Relaxed crystal structures

AgSbO3 (R-3), relaxed in r2SCAN+rVV10:
{"group": "R-3", "cell": {"a": 5.331, "c": 16.582}, "sites": [["Ag", "6c", 0, 0, 0.3609], ["Sb", "6c", 0, 0, 0.1626], ["O", "18f", 0.3264, 0.0481, 0.2341]]}

Mg4SbBr5 (C2/m), relaxed in r2SCAN+rVV10:
{"group": "C2/m", "cell": {"a": 17.408, "b": 3.995, "c": 7.867, "beta": 102.34}, "sites": [["Mg", "4i", 0.1664, 0, 0.0902], ["Mg", "4i", 0.4832, 0, 0.7512], ["Sb", "2a", 0, 0, 0], ["Br", "2c", 0, 0, 0.5], ["Br", "4i", 0.3236, 0, 0.1502], ["Br", "4i", 0.3288, 0, 0.6691]]}

Zn4SbBr5 (Pmm2), relaxed in r2SCAN+rVV10:
{"group": "Pmm2", "cell": {"a": 12.164, "b": 4.134, "c": 5.738}, "sites": [["Sb", "1a", 0, 0, 0], ["Zn", "1b", 0, 0.5, 0.2445], ["Br", "2f", 0.181, 0.5, 0.4822], ["Zn", "2e", 0.1701, 0, 0.7498], ["Br", "2e", 0.3455, 0, 0.9533], ["Zn", "1c", 0.5, 0, 0.6885], ["Br", "1d", 0.5, 0.5, 0.4547]]}

Be4SbI5 (Pmm2), relaxed in r2SCAN+rVV10:
{"group": "Pmm2", "cell": {"a": 11.932, "b": 3.992, "c": 5.87}, "sites": [["Sb", "1a", 0, 0, 0], ["Be", "1b", 0, 0.5, 0.2196], ["I", "2f", 0.1672, 0.5, 0.4884], ["Be", "2e", 0.1598, 0, 0.7542], ["I", "2e", 0.3364, 0, 0.9622], ["Be", "1c", 0.5, 0, 0.7181], ["I", "1d", 0.5, 0.5, 0.4747]]}

Hg4SbF5 (C2), relaxed in r2SCAN+rVV10:
{"group": "C2", "cell": {"a": 10.578, "b": 5.289, "c": 7.339, "beta": 113.74}, "sites": [["Sb", "2a", 0, 0, 0], ["F", "2a", 0, 0.3673, 0], ["F", "4c", 0.9852, 0.0701, 0.7106], ["F", "4c", 0.211, 0.0743, 0.0759], ["Hg", "4c", 0.2217, 0.0676, 0.7324], ["Hg", "4c", 0.3991, 0.0543, 0.5612]]}

Hg3Sb2O6 (P-31m), relaxed in r2SCAN+rVV10:
{"group": "P-31m", "cell": {"a": 5.282, "c": 10.205}, "sites": [["Hg", "1a", 0, 0, 0], ["Hg", "2e", 0, 0, 0.2552], ["Sb", "2d", "1/3", "2/3", 0.5], ["O", "6k", 0.3739, 0, 0.3926]]}

Ca4SbCl5 (C2/m), relaxed in r2SCAN+rVV10:
{"group": "C2/m", "cell": {"a": 17.769, "b": 4.225, "c": 8.196, "beta": 108.57}, "sites": [["Ca", "4i", 0.1782, 0, 0.1338], ["Ca", "4i", 0.4945, 0, 0.7388], ["Sb", "2a", 0, 0, 0], ["Cl", "2c", 0, 0, 0.5], ["Cl", "4i", 0.3316, 0, 0.12], ["Cl", "4i", 0.3267, 0, 0.6528]]}

Hg4SbCl5 (P1), relaxed in r2SCAN+rVV10:
{"group": "P1", "cell": {"a": 8.587, "b": 6.718, "c": 5.485, "alpha": 92.34, "beta": 72.98, "gamma": 69.32}, "sites": [["Sb", "1a", 0, 0, 0], ["Cl", "1a", 0.1996, 0.8308, 0.2207], ["Cl", "1a", 0.3072, 0.0379, 0.68], ["Cl", "1a", 0.7602, 0.9426, 0.3626], ["Cl", "1a", 0.9456, 0.3515, 0.3108], ["Cl", "1a", 0.0682, 0.623, 0.7772], ["Hg", "1a", 0.3605, 0.2329, 0.0415], ["Hg", "1a", 0.4491, 0.402, 0.3972], ["Hg", "1a", 0.5608, 0.5399, 0.7433], ["Hg", "1a", 0.7158, 0.6301, 1.0648]]}

Sr4SbBr5 (Immm), relaxed in r2SCAN+rVV10:
{"group": "Immm", "cell": {"a": 4.726, "b": 8.473, "c": 17.831}, "sites": [["Sr", "4g", 0, 0.2478, 0], ["Sr", "4i", 0, 0, 0.3149], ["Sb", "2c", 0.5, 0.5, 0], ["Br", "2b", 0, 0.5, 0.5], ["Br", "8l", 0, 0.2493, 0.1724]]}

Ca4SbBr5 (Immm), relaxed in r2SCAN+rVV10:
{"group": "Immm", "cell": {"a": 4.451, "b": 8.095, "c": 17.252}, "sites": [["Ca", "4g", 0, 0.2491, 0], ["Ca", "4i", 0, 0, 0.3193], ["Sb", "2c", 0.5, 0.5, 0], ["Br", "2b", 0, 0.5, 0.5], ["Br", "8l", 0, 0.2475, 0.1698]]}

Sr2Ca2SbBr5 (Immm), relaxed in r2SCAN+rVV10:
{"group": "Immm", "cell": {"a": 4.511, "b": 8.247, "c": 17.633}, "sites": [["Ca", "4g", 0, 0.2513, 0], ["Sr", "4i", 0, 0, 0.3147], ["Sb", "2c", 0.5, 0.5, 0], ["Br", "2b", 0, 0.5, 0.5], ["Br", "8l", 0, 0.2379, 0.1674]]}
